Relaxed surfaces of Ti9NaS16 (P-3m1)

Miller indices refer to the conventional cell with roughly a = 6.9 Å, c = 12.6 Å. A slab's termination, or an adsorbate's site, needn't be the most stable one. Unless it was free, the lattice is the bulk crystal's, which may come from another functional.

A (10-12) slab (3 Na, 48 S and 27 Ti atoms), relaxed in r2SCAN:
78
Lattice="6.8586 0 0 0 17.4827 0 0 0 27.9671" pbc="T T F"
S 1.76 5.588 7.441
S 5.099 5.588 7.441
S 1.673 8.899 7.816
S 5.186 8.899 7.816
Ti 0 7.16 7.901
Ti 3.429 7.222 8.018
S 0 14.987 9.004
S 0 11.803 9.085
S 3.429 11.892 9.118
S 3.429 15.136 9.25
Ti 0 9.372 9.526
S 3.429 3.414 9.587
S 0 3.492 9.626
Ti 1.74 13.547 9.562
Ti 5.119 13.547 9.562
Na 3.429 0.362 9.847
Ti 1.745 5.105 9.868
Ti 5.114 5.105 9.868
S 0 6.938 10.183
S 3.429 6.88 10.223
S 1.718 9.751 11.276
S 5.141 9.751 11.276
Ti 0 11.431 11.555
Ti 3.429 11.46 11.576
S 1.709 1.452 11.802
S 5.149 1.452 11.802
S 1.715 13.258 11.83
S 5.143 13.258 11.83
Ti 0 3.142 12.061
Ti 3.429 3.198 12.057
S 1.706 4.94 12.286
S 5.152 4.94 12.286
S 0 7.813 13.52
S 3.429 7.777 13.479
Ti 1.67 9.506 13.766
Ti 5.189 9.506 13.766
S 3.429 11.21 13.919
Ti 3.429 5.375 13.984
S 0 11.253 13.968
Na 0 14.116 13.984
S 0 16.979 13.999
S 3.429 17.022 14.048
Ti 1.67 1.243 14.201
Ti 5.189 1.243 14.201
S 0 2.937 14.447
S 3.429 2.972 14.488
S 1.706 5.809 15.681
S 5.152 5.809 15.681
Ti 0 7.608 15.906
Ti 3.429 7.551 15.91
S 1.715 14.974 16.137
S 5.143 14.974 16.137
S 1.709 9.297 16.165
S 5.149 9.297 16.165
Ti 0 16.801 16.412
Ti 3.429 16.772 16.391
S 1.718 0.998 16.691
S 5.141 0.998 16.691
S 3.429 3.869 17.744
S 0 3.811 17.784
Ti 1.745 5.644 18.099
Ti 5.114 5.644 18.099
Na 3.429 10.388 18.12
S 0 7.257 18.341
Ti 0 1.377 18.441
S 3.429 7.336 18.38
Ti 1.74 14.685 18.405
Ti 5.119 14.685 18.405
S 3.429 13.096 18.717
S 3.429 16.34 18.849
S 0 16.429 18.882
S 0 13.245 18.963
Ti 3.429 3.527 19.949
Ti 0 3.589 20.066
S 1.673 1.85 20.151
S 5.186 1.85 20.151
S 1.76 5.161 20.526
S 5.099 5.161 20.526

A (0001) slab (2 Na, 32 S and 18 Ti atoms), relaxed in r2SCAN:
52
Lattice="6.8586 0 0 0 11.8795 0 0 0 27.6467" pbc="T T F"
Na 0 11.875 7.648
S 0 1.991 9.489
S 1.717 4.954 9.485
S 5.141 4.954 9.485
S 3.429 7.914 9.492
S 1.725 10.879 9.496
S 5.133 10.879 9.496
S 3.429 1.975 9.569
S 0 7.923 9.575
Ti 1.682 3.025 10.894
Ti 5.176 3.025 10.894
Ti 0 5.882 10.89
Ti 3.429 5.94 10.929
Ti 1.768 8.903 10.911
Ti 5.091 8.903 10.911
Ti 3.429 11.837 10.919
Ti 0 11.875 10.978
S 0 3.96 12.326
S 3.429 9.898 12.331
S 1.721 1.001 12.383
S 5.137 1.001 12.383
S 3.429 3.955 12.377
S 1.709 6.924 12.382
S 5.149 6.924 12.382
S 0 9.89 12.387
Ti 0 0.002 13.809
Ti 3.429 5.938 13.837
S 0 1.985 15.27
S 3.429 1.98 15.321
S 1.708 4.939 15.264
S 5.151 4.939 15.264
S 0 7.921 15.316
S 3.429 7.929 15.26
S 1.72 10.895 15.265
S 5.139 10.895 15.265
Ti 0 0 16.717
Ti 3.429 5.944 16.669
Ti 0 5.982 16.728
Ti 1.662 8.917 16.736
Ti 5.197 8.917 16.736
Ti 3.429 0.058 16.757
Ti 1.747 2.915 16.753
Ti 5.112 2.915 16.753
S 0 3.965 18.078
S 3.429 9.896 18.072
S 1.712 0.986 18.162
S 5.147 0.986 18.162
S 3.429 3.949 18.158
S 1.704 6.94 18.151
S 5.155 6.94 18.151
S 0 9.905 18.154
Na 3.429 5.944 19.999

A (10-11) slab (4 Na, 64 S and 36 Ti atoms), relaxed in r2SCAN:
104
Lattice="13.7173 0 0 3.4293 14.1352 0 0 0 25.5998" pbc="T T F"
S 3.421 2.572 7.753
S 10.295 2.576 7.756
S 13.718 2.754 7.876
S 6.857 2.886 8.06
S 5.187 10.589 8.543
S 8.532 10.587 8.54
S 12.038 10.593 8.547
S 15.395 10.595 8.55
Ti 1.694 1.386 8.739
Ti 12.024 1.39 8.74
Ti 5.202 1.454 8.748
Ti 8.513 1.457 8.749
S 6.867 13.739 8.852
S 13.708 13.745 8.852
S 3.428 13.808 8.871
S 10.288 13.85 8.86
Ti 13.718 8.984 9.149
S 5.102 7.322 9.22
S 8.614 7.321 9.221
S 11.964 7.321 9.195
S 15.472 7.322 9.194
Ti 6.858 8.947 9.162
Ti 3.448 9.055 9.244
Ti 10.27 9.052 9.245
Na 13.718 5.058 9.316
Ti 6.864 11.586 10.005
Ti 13.712 11.592 10.002
S 1.712 1.879 10.981
S 5.147 1.872 11.007
S 8.569 1.874 11.009
S 12.006 1.881 10.983
Ti 3.433 0.058 11.306
Ti 6.857 0.098 11.31
Ti 10.284 0.062 11.307
Ti 13.719 0.083 11.299
S 3.433 9.464 11.444
S 6.858 9.49 11.393
S 10.285 9.465 11.444
S 13.718 9.491 11.391
S 5.145 12.497 11.562
S 8.576 12.5 11.561
S 12 12.502 11.562
S 15.431 12.499 11.563
Ti 5.106 7.68 11.673
Ti 8.611 7.68 11.675
Ti 11.96 7.694 11.684
Ti 15.475 7.694 11.682
S 3.424 5.985 11.924
S 10.293 5.985 11.925
S 13.717 6.038 11.958
S 6.859 6.053 11.951
Na 3.465 3.323 12.799
Na 10.252 3.324 12.801
S 6.858 0.594 13.649
S 13.717 0.609 13.641
S 3.424 0.662 13.674
S 10.293 0.663 13.676
Ti 5.187 13.088 13.916
Ti 8.535 13.103 13.925
Ti 12.04 13.103 13.927
Ti 15.389 13.088 13.917
S 5.147 8.28 14.038
S 8.571 8.283 14.039
S 12.002 8.286 14.038
S 15.433 8.283 14.037
S 3.429 11.292 14.209
S 6.862 11.318 14.155
S 10.288 11.293 14.206
S 13.714 11.318 14.156
Ti 6.86 6.55 14.289
Ti 3.433 6.585 14.293
Ti 10.285 6.589 14.294
Ti 13.716 6.564 14.301
S 1.711 4.767 14.617
S 5.149 4.774 14.591
S 8.57 4.775 14.593
S 12.005 4.768 14.618
Ti 3.435 9.191 15.598
Ti 10.283 9.197 15.595
Na 13.717 1.589 16.284
Ti 6.877 11.731 16.354
Ti 13.699 11.728 16.355
Ti 10.288 11.836 16.438
S 5.183 13.462 16.405
S 8.532 13.461 16.378
S 12.044 13.46 16.38
S 15.392 13.461 16.406
Ti 3.429 11.799 16.451
S 6.859 6.933 16.74
S 3.439 7.037 16.748
S 10.28 7.043 16.747
S 13.718 6.975 16.729
Ti 5.204 5.19 16.851
Ti 8.515 5.193 16.852
Ti 1.693 5.257 16.86
Ti 12.023 5.261 16.861
S 15.469 10.187 17.05
S 5.109 10.19 17.053
S 8.615 10.196 17.06
S 11.959 10.193 17.056
S 6.86 3.761 17.54
S 13.717 3.893 17.724
S 3.422 4.072 17.844
S 10.296 4.076 17.847

A (10-11) slab (2 Na, 32 S and 18 Ti atoms), relaxed in r2SCAN with the first 23 atoms held:
52
Lattice="6.8586 0 0 3.4293 14.1352 0 0 0 24.711" pbc="T T F"
S 1.712 1.851 11.025
S 5.147 1.851 11.025
Ti 3.429 0.104 11.309
Ti 6.859 0.172 11.293
S 3.429 9.447 11.272
S 6.859 9.499 11.305
Ti 5.106 7.751 11.553
Ti 8.611 7.751 11.553
S 5.137 12.526 11.611
S 8.581 12.526 11.611
S 3.429 6.046 11.875
S 6.859 6.116 11.911
Na 3.429 3.324 12.8
S 6.859 0.531 13.689
S 3.429 0.601 13.724
S 5.151 8.257 13.989
S 8.566 8.257 13.989
Ti 5.182 13.032 14.047
Ti 8.536 13.032 14.047
Ti 3.429 6.544 14.291
Ti 6.859 6.475 14.307
S 3.429 11.283 14.295
S 6.859 11.336 14.328
S 3.429 2.668 7.844
S 6.859 2.796 7.904
S 5.183 10.664 8.498
S 8.534 10.664 8.498
Ti 1.694 1.42 8.758
Ti 5.165 1.42 8.758
S 6.859 13.776 8.846
S 3.429 13.843 8.879
S 5.12 7.352 9.071
S 8.597 7.352 9.071
Ti 6.859 9.046 9.051
Ti 3.429 9.08 9.078
Na 6.859 5.113 9.301
Ti 6.859 11.631 10.021
S 1.715 4.728 14.549
S 5.144 4.728 14.549
Ti 3.429 9.132 15.591
Ti 3.429 11.743 16.547
Ti 6.859 11.694 16.525
S 5.171 13.407 16.491
S 8.547 13.407 16.491
S 6.859 6.858 16.721
S 3.429 6.963 16.715
Ti 1.662 5.113 16.825
Ti 5.196 5.113 16.825
S 5.102 10.103 17.105
S 8.616 10.103 17.105
S 6.859 3.678 17.488
S 3.429 4.008 17.834

A (10-13) slab (3 Na, 48 S and 27 Ti atoms), relaxed in r2SCAN with the first 33 atoms held:
78
Lattice="6.8586 0 0 3.4293 21.9556 0 0 0 27.6323" pbc="T T F"
S 3.429 13.235 11.55
S 1.707 2.64 12.069
S 5.151 2.64 12.069
S 1.722 7.526 12.093
S 5.137 7.526 12.093
Na 3.429 16.061 12.081
S 3.429 18.887 12.612
Ti 3.429 9.235 12.691
Ti 6.859 9.167 12.671
S 6.859 18.93 12.678
Ti 5.106 20.53 13.169
Ti 8.611 20.53 13.169
S 1.717 10.829 13.282
S 5.141 10.829 13.282
S 3.429 0.219 13.811
S 6.859 0.19 13.756
Ti 3.429 2.673 13.816
S 3.429 5.126 13.821
S 6.859 5.156 13.876
S 5.147 16.473 14.35
S 8.571 16.473 14.35
Ti 1.677 6.771 14.464
Ti 5.182 6.771 14.464
Ti 6.859 18.067 14.942
S 3.429 8.371 14.954
S 6.859 8.414 15.02
Ti 3.429 18.134 14.961
S 5.151 19.775 15.539
S 8.566 19.775 15.539
S 1.707 2.706 15.564
S 5.151 2.706 15.564
Na 6.859 11.24 15.551
S 6.859 14.066 16.082
S 1.758 4.296 7.462
S 5.101 4.296 7.462
Ti 6.859 5.736 8.25
Ti 3.429 5.774 8.375
S 1.672 7.449 8.524
S 5.186 7.449 8.524
Na 6.859 21.019 8.769
S 3.429 1.746 9.108
S 6.859 1.777 9.167
Ti 1.732 3.331 9.742
Ti 5.127 3.331 9.742
Ti 6.859 7.557 10.32
S 6.859 10.012 10.335
S 3.429 10.164 10.347
S 6.859 5.036 10.435
S 3.429 4.978 10.459
S 6.859 13.164 10.778
S 5.138 21.276 10.865
S 8.58 21.276 10.865
Ti 5.111 11.655 11.147
Ti 8.606 11.655 11.147
Ti 6.859 0.924 11.48
Ti 3.429 0.992 11.487
Ti 3.429 4.386 16.161
Ti 6.859 4.464 16.151
Ti 5.177 15.642 16.485
Ti 8.54 15.642 16.485
S 1.717 6.017 16.754
S 5.141 6.017 16.754
S 3.429 14.137 16.825
S 6.859 0.307 17.201
S 3.429 0.36 17.17
S 6.859 17.139 17.282
S 3.429 17.29 17.293
Ti 3.429 19.746 17.314
Ti 1.755 2.035 17.893
Ti 5.103 2.035 17.893
S 6.859 3.548 18.448
S 3.429 3.61 18.5
S 5.101 19.852 19.109
S 8.617 19.852 19.109
Ti 6.859 21.523 19.258
Ti 3.429 21.566 19.383
S 1.762 1.053 20.159
S 5.097 1.053 20.159

A (10-13) slab (5 Na, 80 S and 45 Ti atoms), relaxed in r2SCAN with the first 33 atoms held:
130
Lattice="6.8586 0 0 3.4293 21.9556 0 0 0 34.5724" pbc="T T F"
S 6.859 8.414 15.02
S 5.151 19.775 15.539
S 8.566 19.775 15.539
S 1.707 2.706 15.564
S 5.151 2.706 15.564
Na 6.859 11.24 15.551
Ti 3.429 4.347 16.141
S 3.429 14.109 16.148
S 6.859 14.066 16.082
Ti 6.859 4.414 16.161
Ti 5.182 15.709 16.639
Ti 8.536 15.709 16.639
S 1.712 6.008 16.752
S 5.147 6.008 16.752
S 6.859 17.325 17.226
S 3.429 0.335 17.346
S 6.859 0.305 17.291
S 3.429 17.354 17.281
Ti 3.429 19.808 17.286
S 5.141 11.652 17.82
S 8.576 11.652 17.82
Ti 1.752 1.951 17.934
Ti 5.106 1.951 17.934
S 6.859 3.55 18.424
Ti 3.429 13.246 18.412
Ti 6.859 13.313 18.431
S 3.429 3.594 18.49
Na 3.429 6.42 19.021
S 5.137 14.954 19.009
S 8.581 14.954 19.009
S 5.151 19.841 19.034
S 8.566 19.841 19.034
S 3.429 9.245 19.553
S 1.759 4.221 7.435
S 5.1 4.221 7.435
Ti 6.859 5.654 8.214
Ti 3.429 5.697 8.343
S 1.671 7.377 8.494
S 5.187 7.377 8.494
Na 6.859 20.9 8.789
S 3.429 1.677 9.092
S 6.859 1.723 9.148
Ti 1.741 3.27 9.726
Ti 5.118 3.27 9.726
Ti 6.859 7.473 10.271
S 6.859 9.925 10.313
S 3.429 4.923 10.435
S 6.859 4.975 10.409
S 3.429 9.959 10.371
S 6.859 13.05 10.903
S 5.133 21.253 10.867
S 8.584 21.253 10.867
S 3.429 13.131 10.974
Ti 5.122 11.515 11.107
Ti 8.596 11.515 11.107
Ti 6.859 0.925 11.456
Ti 3.429 0.975 11.475
S 1.707 2.613 12.06
S 5.151 2.613 12.06
S 1.711 7.483 12.068
S 5.148 7.483 12.068
S 3.429 18.88 12.626
Ti 3.429 9.1 12.689
Ti 6.859 9.077 12.682
S 6.859 18.932 12.687
Ti 5.089 20.531 13.163
Ti 8.628 20.531 13.163
S 1.723 10.828 13.292
S 5.135 10.828 13.292
Na 3.429 14.445 13.348
S 3.429 0.213 13.798
S 6.859 0.194 13.751
Ti 3.429 2.658 13.832
S 3.429 5.112 13.82
S 6.859 5.136 13.871
S 5.146 16.477 14.344
S 8.572 16.477 14.344
Ti 1.669 6.755 14.453
Ti 5.19 6.755 14.453
S 3.429 8.377 14.945
Ti 3.429 18.141 14.946
Ti 6.859 18.071 14.942
S 6.859 9.285 19.617
Ti 3.429 21.47 19.611
Ti 6.859 21.532 19.63
Ti 1.762 10.907 20.115
Ti 5.097 10.907 20.115
S 1.72 1.184 20.218
S 5.139 1.184 20.218
S 3.429 12.523 20.701
Ti 6.859 14.999 20.738
S 6.859 12.546 20.752
S 3.429 17.478 20.82
S 6.859 17.455 20.775
S 1.709 6.834 21.236
S 5.149 6.834 21.236
Ti 5.101 19.079 21.441
Ti 8.616 19.079 21.441
Ti 6.859 8.537 21.859
Ti 3.429 8.563 21.883
S 6.859 20.696 21.889
S 3.429 20.757 21.962
Na 6.859 1.861 22.357
S 1.714 10.153 22.498
S 5.145 10.153 22.498
S 5.138 15.054 22.509
S 8.579 15.054 22.509
Ti 6.859 16.711 23.112
Ti 3.429 16.773 23.11
S 6.859 4.458 23.367
Ti 1.689 6.077 23.394
Ti 5.169 6.077 23.394
S 3.429 4.551 23.632
S 5.144 18.351 23.71
S 8.574 18.351 23.71
S 6.859 12.708 24.117
S 6.859 7.607 24.169
S 3.429 7.681 24.22
S 3.429 12.654 24.15
Ti 3.429 10.148 24.287
Ti 5.189 14.384 24.837
Ti 8.528 14.384 24.837
S 3.429 15.892 25.402
S 6.859 15.96 25.453
S 1.757 10.247 26.063
S 5.101 10.247 26.063
Ti 6.859 11.927 26.211
Ti 3.429 11.968 26.34
S 5.191 13.407 27.111
S 8.526 13.407 27.111

A (10-10) slab (2 Na, 32 S and 18 Ti atoms), relaxed in r2SCAN with the first 20 atoms held:
52
Lattice="6.8586 0 0 0 12.8267 0 0 0 28.6794" pbc="T T F"
S 1.707 1.437 12.364
S 5.151 1.437 12.364
S 1.712 8.495 12.361
S 5.147 8.495 12.361
S 0 4.253 13.35
S 0 11.328 13.35
S 3.429 4.331 13.353
S 3.429 11.389 13.358
Ti 1.677 9.907 14.318
Ti 5.182 9.907 14.318
Ti 1.752 2.92 14.361
Ti 5.106 2.92 14.361
S 0 1.437 15.321
S 3.429 1.499 15.33
S 0 8.495 15.327
S 3.429 8.574 15.33
S 1.717 4.331 16.318
S 5.141 4.331 16.318
S 1.722 11.389 16.315
S 5.137 11.389 16.315
S 3.429 3.672 7.139
S 0 4.118 7.309
Ti 1.658 3.089 8.515
Ti 5.201 3.089 8.515
S 0 1.548 9.329
S 3.429 1.454 9.374
S 1.748 11.232 10.342
S 5.111 11.232 10.342
S 1.72 4.392 10.416
S 5.139 4.392 10.416
Ti 3.429 12.774 11.282
Ti 3.429 2.848 11.43
Ti 0 2.899 11.418
Ti 0 10.034 11.547
Ti 3.429 10.027 11.529
Na 3.429 6.401 11.591
Ti 0 2.799 17.15
Ti 3.429 2.792 17.132
Na 0 6.426 17.088
Ti 0 9.978 17.25
Ti 3.429 9.928 17.261
Ti 0 0.053 17.397
S 1.682 1.595 18.337
S 5.177 1.595 18.337
S 1.71 8.435 18.263
S 5.149 8.435 18.263
S 0 11.373 19.305
S 3.429 11.278 19.35
Ti 1.771 9.738 20.165
Ti 5.087 9.738 20.165
S 3.429 8.708 21.371
S 0 9.154 21.541
